Relaxed structures: P63/mmc NiAs(10-11) on P63mc AlN(10-10)

3 cells of NiAs(10-11) on 4 of AlN(10-10), with [11-2-3] along [1-210]; the film is strained by +0.8% and −3.6% in the plane and +1.8% along its normal. The learned potential PET-MAD placed the film on the substrate, for up to three pairs of terminations. DFT then relaxed up to 6 Å on each side of the interface, with the rest of the substrate held and the rest of the film rigid, and the same atoms of each slab alone.

The interface (56 Al, 30 As, 56 N and 30 Ni atoms), relaxed in r2SCAN+rVV10:
172
Lattice="-6.2031 0 0 -3.1016 -9.9436 0 0 0 44.8" pbc="T T F"
N -6.205 -6.856 7.07
N -3.103 -6.856 7.07
N -6.205 -1.884 7.07
N -3.103 -1.884 7.07
Al -6.206 -5.106 7.266
Al -3.104 -5.106 7.266
Al -6.206 -0.134 7.266
Al -3.104 -0.134 7.266
Al -7.755 -7.439 7.836
Al -4.653 -7.439 7.836
Al -4.653 -2.468 7.836
Al -1.552 -2.468 7.836
N -7.757 -9.339 7.899
N -4.655 -9.339 7.899
N -4.655 -4.367 7.899
N -1.553 -4.367 7.899
N -7.755 -6.879 9.709
N -4.654 -6.879 9.709
Al -7.755 -4.994 9.745
Al -4.654 -4.994 9.745
N -4.654 -1.907 9.709
N -1.552 -1.907 9.709
Al -4.654 -0.023 9.745
Al -1.552 -0.023 9.745
N -6.205 -9.357 10.596
N -3.103 -9.357 10.596
Al -6.204 -7.454 10.592
Al -3.103 -7.454 10.592
N -6.205 -4.386 10.596
N -3.103 -4.386 10.596
Al -6.204 -2.482 10.592
Al -3.103 -2.482 10.592
N -6.203 -6.878 12.39
N -3.102 -6.878 12.39
Al -6.203 -4.98 12.39
Al -3.102 -4.98 12.39
N -6.203 -1.906 12.39
N -3.102 -1.906 12.39
Al -6.203 -0.008 12.39
Al -3.102 -0.008 12.39
N -7.754 -9.364 13.286
N -4.652 -9.364 13.286
Al -7.754 -7.466 13.286
Al -4.652 -7.466 13.286
N -4.652 -4.392 13.286
N -1.551 -4.392 13.286
Al -4.652 -2.494 13.286
Al -1.551 -2.494 13.286
N -7.754 -6.878 15.076
N -4.652 -6.878 15.076
Al -7.754 -4.98 15.076
Al -4.652 -4.98 15.076
N -4.652 -1.906 15.076
N -1.551 -1.906 15.076
Al -4.652 -0.008 15.076
Al -1.551 -0.008 15.076
N -6.203 -9.364 15.972
N -3.102 -9.364 15.972
Al -6.203 -7.466 15.972
Al -3.102 -7.466 15.972
N -6.203 -4.392 15.972
N -3.102 -4.392 15.972
Al -6.203 -2.494 15.972
Al -3.102 -2.494 15.972
N -6.203 -6.878 17.762
N -3.102 -6.878 17.762
Al -6.203 -4.98 17.762
Al -3.102 -4.98 17.762
N -6.203 -1.906 17.762
N -3.102 -1.906 17.762
Al -6.203 -0.008 17.762
Al -3.102 -0.008 17.762
N -7.754 -9.364 18.657
N -4.652 -9.364 18.657
Al -7.754 -7.466 18.657
Al -4.652 -7.466 18.657
N -4.652 -4.392 18.657
N -1.551 -4.392 18.657
Al -4.652 -2.494 18.657
Al -1.551 -2.494 18.657
Al -4.643 -9.942 20.449
N -4.657 -1.909 20.441
N -1.542 -1.904 20.441
Al -4.652 -0.005 20.44
N -7.749 -6.873 20.458
N -4.649 -6.877 20.471
Al -7.749 -4.983 20.454
Al -4.661 -4.983 20.46
N -3.089 -9.365 21.335
N -6.205 -9.345 21.296
N -3.099 -4.397 21.331
Al -6.202 -2.501 21.341
Al -3.099 -2.506 21.303
Al -6.208 -7.457 21.371
Al -3.085 -7.474 21.361
N -6.213 -4.399 21.381
Al -6.206 -9.941 23.075
Al -3.123 -4.974 23.127
N -6.195 -1.897 23.136
N -3.095 -1.891 23.065
N -3.06 -6.859 23.177
N -6.211 -6.845 23.213
Al -6.202 -4.963 23.217
Al -6.167 -0.005 23.154
N -4.653 -9.331 23.837
N -7.718 -9.372 23.972
Al -4.627 -7.503 23.959
N -4.638 -4.337 23.974
N -1.592 -4.314 24.023
Al -4.629 -2.478 23.973
Al -1.563 -2.428 23.967
Al -7.738 -7.517 24.145
Ni -4.062 -0.546 25.535
Ni -5.002 -9.255 25.746
As -2.095 -4.658 25.898
Ni -4.361 -4.249 25.917
As -1.741 -1.493 26.295
As -3.606 -7.748 26.549
Ni -7.748 -6.762 26.606
As -4.709 -2.193 26.88
Ni -6.691 -3.372 27.034
As -6.932 -8.82 27.093
As -5.811 -5.57 27.098
Ni -5.967 -0.208 27.052
Ni -2.788 -2.793 28.016
Ni -4.814 -9.19 28.2
Ni -3.81 -6.133 28.189
As -7.939 -6.618 29.203
As -9.048 -9.94 29.33
As -6.997 -3.328 29.319
Ni -6.928 -8.804 29.517
Ni -5.879 -5.402 29.515
Ni -4.833 -2.117 29.477
As -3.731 -4.265 29.667
As -2.721 -0.961 29.651
As -4.852 -7.528 29.805
Ni -2.752 -8.128 30.856
Ni -1.731 -4.871 30.878
Ni -0.693 -1.545 30.868
As -6.892 -8.753 31.936
As -5.858 -5.439 31.936
As -4.824 -2.124 31.936
Ni -4.809 -7.558 32.187
Ni -3.775 -4.243 32.187
Ni -2.741 -0.929 32.187
As -3.757 -9.679 32.435
As -2.723 -6.365 32.435
As -1.689 -3.05 32.435
Ni -6.862 -6.958 33.472
Ni -5.828 -3.644 33.472
Ni -4.794 -0.329 33.472
As -4.798 -7.55 34.664
As -3.764 -4.235 34.664
As -2.73 -0.921 34.664
Ni -3.71 -9.679 34.897
Ni -2.676 -6.365 34.897
Ni -1.643 -3.05 34.897
As -7.811 -8.491 35.017
As -6.777 -5.177 35.017
As -5.743 -1.862 35.017
Ni -5.822 -9.061 36.224
Ni -4.789 -5.746 36.224
Ni -3.755 -2.432 36.224
Ni -8.01 -8.408 37.271
Ni -6.976 -5.094 37.271
Ni -5.943 -1.779 37.271
As -3.784 -9.617 37.362
As -2.75 -6.303 37.362
As -1.716 -2.988 37.362
As -5.963 -7.218 37.797
As -4.929 -3.904 37.797
As -3.895 -0.589 37.797

The strained slab of P63/mmc NiAs(10-11) alone (30 As and 30 Ni atoms), relaxed in r2SCAN+rVV10:
60
Lattice="-6.2031 0 0 -3.1016 -9.9436 0 0 0 25.6" pbc="T T F"
Ni -5.673 -7.359 6.875
Ni -4.638 -4.048 6.875
Ni -3.605 -0.728 6.872
As -3.572 -7.915 7.261
As -2.535 -4.599 7.259
As -1.505 -1.284 7.261
Ni -7.896 -6.673 7.87
Ni -6.861 -3.356 7.87
Ni -5.828 -0.044 7.87
As -6.927 -8.789 8.018
As -5.895 -5.475 8.018
As -4.857 -2.161 8.014
Ni -4.825 -9.386 9.015
Ni -3.792 -6.072 9.015
Ni -2.758 -2.76 9.015
As -7.976 -6.64 10.215
As -6.941 -3.326 10.215
As -5.908 -0.011 10.215
Ni -6.877 -8.774 10.43
Ni -5.844 -5.46 10.43
Ni -4.809 -2.144 10.428
As -4.763 -7.591 10.608
As -3.73 -4.277 10.608
As -2.695 -0.963 10.607
Ni -2.729 -8.178 11.771
Ni -1.696 -4.863 11.771
Ni -0.661 -1.549 11.771
As -6.852 -8.774 12.844
As -5.818 -5.459 12.844
As -4.784 -2.145 12.844
Ni -4.768 -7.579 13.094
Ni -3.734 -4.264 13.094
Ni -2.701 -0.95 13.094
As -3.716 -9.7 13.343
As -2.682 -6.386 13.343
As -1.648 -3.071 13.343
Ni -6.821 -6.979 14.38
Ni -5.788 -3.665 14.38
Ni -4.754 -0.35 14.38
As -4.757 -7.57 15.571
As -3.723 -4.256 15.571
As -2.689 -0.941 15.571
Ni -3.67 -9.7 15.804
Ni -2.636 -6.386 15.804
Ni -1.602 -3.071 15.804
As -7.77 -8.512 15.924
As -6.737 -5.198 15.924
As -5.703 -1.883 15.924
Ni -5.782 -9.082 17.131
Ni -4.748 -5.767 17.131
Ni -3.714 -2.453 17.131
Ni -7.97 -8.429 18.179
Ni -6.936 -5.114 18.179
Ni -5.902 -1.8 18.179
As -3.743 -9.638 18.27
As -2.709 -6.323 18.27
As -1.676 -3.009 18.27
As -5.922 -7.239 18.704
As -4.888 -3.925 18.704
As -3.854 -0.61 18.704

The interface (56 Al, 30 As, 56 N and 30 Ni atoms), relaxed in r2SCAN+rVV10:
172
Lattice="-6.2031 0 0 -3.1016 -9.9436 0 0 0 44.8" pbc="T T F"
N -6.205 -6.856 7.074
N -3.103 -6.856 7.074
N -6.205 -1.884 7.074
N -3.103 -1.884 7.074
Al -6.206 -5.106 7.271
Al -3.104 -5.106 7.271
Al -6.206 -0.134 7.271
Al -3.104 -0.134 7.271
Al -7.755 -7.439 7.841
Al -4.653 -7.439 7.841
Al -4.653 -2.468 7.841
Al -1.552 -2.468 7.841
N -7.757 -9.339 7.904
N -4.655 -9.339 7.904
N -4.655 -4.367 7.904
N -1.553 -4.367 7.904
N -7.755 -6.879 9.714
N -4.654 -6.879 9.714
Al -7.755 -4.994 9.75
Al -4.654 -4.994 9.75
N -4.654 -1.907 9.714
N -1.552 -1.907 9.714
Al -4.654 -0.023 9.75
Al -1.552 -0.023 9.75
N -6.205 -9.357 10.6
N -3.103 -9.357 10.6
Al -6.204 -7.454 10.596
Al -3.103 -7.454 10.596
N -6.205 -4.386 10.6
N -3.103 -4.386 10.6
Al -6.204 -2.482 10.596
Al -3.103 -2.482 10.596
N -6.203 -6.878 12.395
N -3.102 -6.878 12.395
Al -6.203 -4.98 12.395
Al -3.102 -4.98 12.395
N -6.203 -1.906 12.395
N -3.102 -1.906 12.395
Al -6.203 -0.008 12.395
Al -3.102 -0.008 12.395
N -7.754 -9.364 13.29
N -4.652 -9.364 13.29
Al -7.754 -7.466 13.29
Al -4.652 -7.466 13.29
N -4.652 -4.392 13.29
N -1.551 -4.392 13.29
Al -4.652 -2.494 13.29
Al -1.551 -2.494 13.29
N -7.754 -6.878 15.081
N -4.652 -6.878 15.081
Al -7.754 -4.98 15.081
Al -4.652 -4.98 15.081
N -4.652 -1.906 15.081
N -1.551 -1.906 15.081
Al -4.652 -0.008 15.081
Al -1.551 -0.008 15.081
N -6.203 -9.364 15.976
N -3.102 -9.364 15.976
Al -6.203 -7.466 15.976
Al -3.102 -7.466 15.976
N -6.203 -4.392 15.976
N -3.102 -4.392 15.976
Al -6.203 -2.494 15.976
Al -3.102 -2.494 15.976
N -6.203 -6.878 17.767
N -3.102 -6.878 17.767
Al -6.203 -4.98 17.767
Al -3.102 -4.98 17.767
N -6.203 -1.906 17.767
N -3.102 -1.906 17.767
Al -6.203 -0.008 17.767
Al -3.102 -0.008 17.767
N -7.754 -9.364 18.662
N -4.652 -9.364 18.662
Al -7.754 -7.466 18.662
Al -4.652 -7.466 18.662
N -4.652 -4.392 18.662
N -1.551 -4.392 18.662
Al -4.652 -2.494 18.662
Al -1.551 -2.494 18.662
N -7.759 -6.873 20.439
N -4.661 -1.907 20.443
N -4.648 -6.875 20.454
Al -4.647 -4.975 20.472
Al -1.558 -4.977 20.458
N -1.573 -1.9 20.453
Al -4.65 -0.01 20.458
Al -1.557 -0.002 20.463
N -3.094 -9.35 21.338
Al -6.212 -7.475 21.318
N -6.215 -4.378 21.338
Al -6.216 -2.491 21.319
N -6.21 -9.372 21.376
Al -3.093 -7.456 21.352
N -3.091 -4.395 21.394
Al -3.125 -2.497 21.354
Al -3.119 -9.934 23.133
N -6.24 -6.848 23.067
Al -6.209 -4.977 23.129
N -6.229 -1.878 23.088
N -3.063 -6.855 23.161
Al -3.1 -4.972 23.237
N -3.177 -1.91 23.151
Al -3.083 -0.006 23.21
N -4.617 -9.26 23.975
Al -7.722 -7.495 24.049
Al -4.675 -7.419 23.957
N -4.686 -4.444 24.011
Al -1.574 -2.409 23.979
N -7.775 -9.385 24.053
N -1.52 -4.304 24.099
Al -4.74 -2.559 24.053
Ni -4.908 -5.343 25.944
As -8.117 -9.925 25.977
As -7.047 -4.227 25.997
Ni -4.05 -8.935 26.116
As -6.167 -7.452 26.086
As -1.95 -1.126 26.086
Ni -5.945 -2.087 26.264
As -3.017 -6.729 26.432
As -4.001 -3.325 26.657
Ni -6.225 -9.388 27.385
Ni -7.127 -6.004 27.586
Ni -1.924 -2.821 27.649
As -4.012 -8.823 28.506
As -4.992 -5.435 28.508
As -6.037 -2.131 28.667
Ni -3.015 -6.719 28.837
Ni -3.989 -3.323 28.993
Ni -5.01 -0.034 28.991
As -7.091 -7.87 29.093
As -2.931 -1.181 29.098
As -1.934 -4.585 29.208
Ni -5.039 -7.296 30.188
Ni -6.052 -3.949 30.246
Ni -0.899 -0.607 30.238
As -2.943 -6.669 31.328
As -3.977 -3.355 31.328
As -5.011 -0.04 31.328
Ni -7.063 -7.864 31.578
Ni -1.894 -4.55 31.578
Ni -2.928 -1.235 31.578
As -4.977 -9.057 31.827
As -6.011 -5.743 31.827
As -0.842 -2.428 31.827
Ni -2.908 -8.46 32.925
Ni -3.942 -5.146 32.925
Ni -4.976 -1.832 32.925
As -7.055 -7.871 34.032
As -1.885 -4.557 34.032
As -2.919 -1.242 34.032
Ni -4.97 -9.063 34.249
Ni -6.004 -5.748 34.249
Ni -0.835 -2.433 34.249
As -3.873 -6.932 34.45
As -4.907 -3.618 34.45
As -5.941 -0.303 34.45
Ni -7.02 -9.666 35.624
Ni -8.054 -6.351 35.624
Ni -2.884 -3.037 35.624
As -4.906 -9.075 36.649
As -5.94 -5.761 36.649
As -0.771 -2.446 36.649
Ni -3.929 -6.962 36.794
Ni -4.963 -3.647 36.794
Ni -5.997 -0.333 36.794
As -8.242 -8.2 37.362
As -3.073 -4.885 37.362
As -4.107 -1.571 37.362
Ni -6.153 -7.641 37.797
Ni -7.187 -4.327 37.797
Ni -2.018 -1.012 37.797

The strained slab of P63/mmc NiAs(10-11) alone (30 As and 30 Ni atoms), relaxed in r2SCAN+rVV10:
60
Lattice="-6.2031 0 0 -3.1016 -9.9436 0 0 0 25.6" pbc="T T F"
As -6.173 -7.608 6.92
As -6.717 -4.259 6.85
As -1.683 -0.798 6.902
As -2.732 -6.55 7.088
As -8.334 -9.856 7.388
Ni -4.843 -5.737 7.438
As -4.08 -3.469 7.381
Ni -5.983 -2.109 7.441
Ni -3.994 -8.402 7.477
Ni -6.131 -9.446 8.443
Ni -1.99 -2.754 8.431
Ni -7.144 -5.96 8.499
Ni -3.086 -6.704 9.641
As -4.157 -8.813 9.696
As -5.121 -5.476 9.678
As -6.21 -2.18 9.684
Ni -4.086 -3.35 9.821
Ni -5.139 -0.034 9.813
As -7.155 -7.849 10.027
As -3.019 -1.245 10.032
As -2.02 -4.556 10.061
Ni -5.054 -7.258 11.239
Ni -6.119 -3.96 11.225
Ni -0.955 -0.648 11.226
As -3.004 -6.676 12.265
As -4.038 -3.361 12.265
As -5.072 -0.047 12.265
Ni -7.124 -7.871 12.515
Ni -1.955 -4.556 12.515
Ni -2.989 -1.242 12.515
As -5.038 -9.064 12.764
As -6.072 -5.749 12.764
As -0.903 -2.435 12.764
Ni -2.97 -8.467 13.861
Ni -4.003 -5.152 13.861
Ni -5.037 -1.838 13.861
As -7.116 -7.878 14.969
As -1.947 -4.563 14.969
As -2.981 -1.249 14.969
Ni -5.031 -9.069 15.185
Ni -6.065 -5.755 15.185
Ni -0.896 -2.44 15.185
As -3.934 -6.939 15.387
As -4.968 -3.624 15.387
As -6.002 -0.31 15.387
Ni -7.081 -9.672 16.561
Ni -8.115 -6.358 16.561
Ni -2.946 -3.043 16.561
As -4.968 -9.082 17.585
As -6.002 -5.767 17.585
As -0.832 -2.453 17.585
Ni -3.99 -6.969 17.731
Ni -5.024 -3.654 17.731
Ni -6.058 -0.34 17.731
As -8.304 -8.206 18.298
As -3.134 -4.892 18.298
As -4.168 -1.577 18.298
Ni -6.215 -7.648 18.733
Ni -7.249 -4.333 18.733
Ni -2.079 -1.019 18.733
